Relaxed surfaces of LaMoN3 (P4mm)

Miller indices refer to the conventional cell with roughly a = 3.9 Å, c = 4.4 Å. A slab's termination, or an adsorbate's site, needn't be the most stable one. Unless it was free, the lattice is the bulk crystal's, which may come from another functional.

A (100) slab (8 La, 8 Mo and 24 N atoms), relaxed in r2SCAN with the first 14 atoms held:
40
Lattice="3.8794 0 0 0 9.1006 0 0 0 31.1575" pbc="T T F"
N 1.94 2.889 13.639
La 0 4.46 13.639
N 1.94 7.44 13.639
La 0 9.01 13.639
N 1.94 0.626 15.579
Mo 1.94 2.386 15.579
N 0 2.889 15.579
N 1.94 5.176 15.579
Mo 1.94 6.936 15.579
N 0 7.44 15.579
N 1.94 2.889 17.518
La 0 4.46 17.518
N 1.94 7.44 17.518
La 0 9.01 17.518
N 0 3.082 7.692
Mo 1.94 2.504 8.048
N 1.94 0.789 8.316
La 0 8.766 9.628
N 1.94 3.229 9.728
N 1.94 7.116 9.744
La 0 4.646 9.815
N 1.94 0.707 11.609
N 0 2.959 11.613
Mo 1.94 6.882 11.634
Mo 1.94 2.455 11.75
N 0 7.459 11.697
N 1.94 5.121 11.813
N 1.94 0.571 19.344
Mo 1.94 7.005 19.407
Mo 1.94 2.332 19.524
N 0 2.909 19.46
N 1.94 5.257 19.548
N 0 7.509 19.545
La 0 0.096 21.342
N 1.94 2.566 21.414
N 1.94 7.78 21.429
La 0 4.215 21.529
N 1.94 5.34 22.842
Mo 1.94 7.054 23.11
N 0 7.633 23.466

A (100) slab (4 La, 4 Mo and 12 N atoms), relaxed in r2SCAN with the first 10 atoms held:
20
Lattice="3.8794 0 0 0 4.5503 0 0 0 29.2178" pbc="T T F"
N 1.94 2.889 11.699
La 0 4.46 11.699
N 1.94 0.626 13.639
Mo 1.94 2.386 13.639
N 0 2.889 13.639
N 1.94 2.889 15.579
La 0 4.46 15.579
N 1.94 0.626 17.518
Mo 1.94 2.386 17.518
N 0 2.889 17.518
N 1.94 2.945 7.812
La 0 4.323 7.956
N 1.94 0.615 9.714
Mo 1.94 2.384 9.705
N 0 2.905 9.769
N 1.94 2.911 19.49
La 0 4.502 19.595
N 1.94 0.664 21.157
Mo 1.94 2.39 21.275
N 0 2.846 21.594

A (102) slab (6 La, 6 Mo and 18 N atoms), relaxed in r2SCAN with the first 12 atoms held:
30
Lattice="3.8794 0 0 0 8.9946 0 0 0 27.4054" pbc="T T F"
N 1.94 0.945 11.745
N 0 5.437 11.735
La 0 7.905 12.109
N 1.94 3.764 12.716
Mo 1.94 1.836 13.264
N 0 2.091 13.698
N 1.94 6.594 13.708
La 0 4.558 14.071
N 1.94 0.417 14.679
Mo 1.94 7.484 15.226
N 1.94 3.247 15.67
N 0 7.739 15.66
N 1.94 7.556 7.964
N 1.94 1.546 8.842
La 0 6.304 8.879
Mo 1.94 8.776 9.281
N 1.94 4.397 9.714
N 0 8.734 9.806
La 0 2.318 10.059
N 1.94 7.059 10.726
Mo 1.94 5.178 11.324
La 0 1.231 16.081
N 1.94 6 16.647
Mo 1.94 4.099 17.21
N 1.94 8.622 17.552
N 0 4.329 17.716
La 0 6.969 17.924
N 1.94 2.303 18.334
Mo 1.94 0.678 19.017
N 0 0.201 19.535

A (201) slab (12 La, 12 Mo and 36 N atoms), relaxed in r2SCAN with the first 22 atoms held:
60
Lattice="7.7587 0 0 0 9.893 0 0 0 26.346" pbc="T T F"
La 0 8.289 11.389
La 3.879 8.289 11.389
N 1.94 4.001 11.669
N 5.819 4.001 11.669
Mo 1.94 5.62 12.36
Mo 5.819 5.62 12.36
N 1.94 1.137 12.557
N 5.819 1.137 12.557
N 0 6.083 12.557
N 3.879 6.083 12.557
La 0 2.582 13.173
La 3.879 2.582 13.173
N 1.94 8.187 13.454
N 5.819 8.187 13.454
Mo 1.94 9.806 14.144
Mo 5.819 9.806 14.144
N 0 0.376 14.341
N 3.879 0.376 14.341
N 1.94 5.323 14.341
N 5.819 5.323 14.341
La 0 6.767 14.957
La 3.879 6.767 14.957
La 0 0.33 8.337
N 1.951 5.365 8.418
N 5.808 5.365 8.418
N 0 7.737 8.581
N 3.879 7.594 8.745
N 1.751 2.374 8.9
N 6.008 2.374 8.9
Mo 1.978 7.022 8.908
Mo 5.781 7.022 8.908
La 3.879 3.726 9.15
La 0 3.982 9.552
N 1.767 9.606 9.914
N 5.992 9.606 9.914
Mo 1.956 1.383 10.503
Mo 5.802 1.383 10.503
N 3.879 1.862 10.696
N 1.915 6.912 10.745
N 5.843 6.912 10.745
N 0 1.819 10.831
N 2.032 2.396 15.074
N 5.727 2.396 15.074
Mo 1.907 3.93 15.953
Mo 5.852 3.93 15.953
N 0 4.254 16.013
N 3.879 4.679 16.067
N 1.939 9.666 16.256
N 5.819 9.666 16.256
La 0 1.228 16.732
La 3.879 1.325 16.74
N 2.008 6.907 17.03
N 5.751 6.907 17.03
N 2.248 3.284 17.688
N 5.51 3.284 17.688
Mo 1.957 8.512 17.69
Mo 5.802 8.512 17.69
N 0 8.956 18.205
La 3.879 4.834 18.295
N 3.879 8.926 18.266

A (001) slab (6 La, 6 Mo and 18 N atoms), relaxed in r2SCAN with the first 12 atoms held:
30
Lattice="3.8794 0 0 0 7.7587 0 0 0 29.291" pbc="T T F"
La 0 0 12.37
La 0 3.879 12.37
N 1.94 1.94 13.086
N 1.94 5.819 13.086
Mo 1.94 1.94 14.847
Mo 1.94 5.819 14.847
N 1.94 0 15.35
N 0 1.94 15.35
N 1.94 3.879 15.35
N 0 5.819 15.35
La 0 0 16.921
La 0 3.879 16.921
N 1.94 1.667 8.535
N 1.94 6.092 8.535
La 0 0 8.684
Mo 1.94 1.993 10.253
Mo 1.94 5.766 10.253
N 0 1.88 10.727
N 0 5.879 10.727
N 1.94 0 10.765
N 1.94 3.879 10.817
N 1.94 2.113 17.607
N 1.94 5.645 17.607
N 1.94 0 19.439
Mo 1.94 1.876 19.354
Mo 1.94 5.883 19.354
N 0 1.983 19.913
N 0 5.776 19.913
N 1.94 3.879 20.162
La 0 3.879 21.273
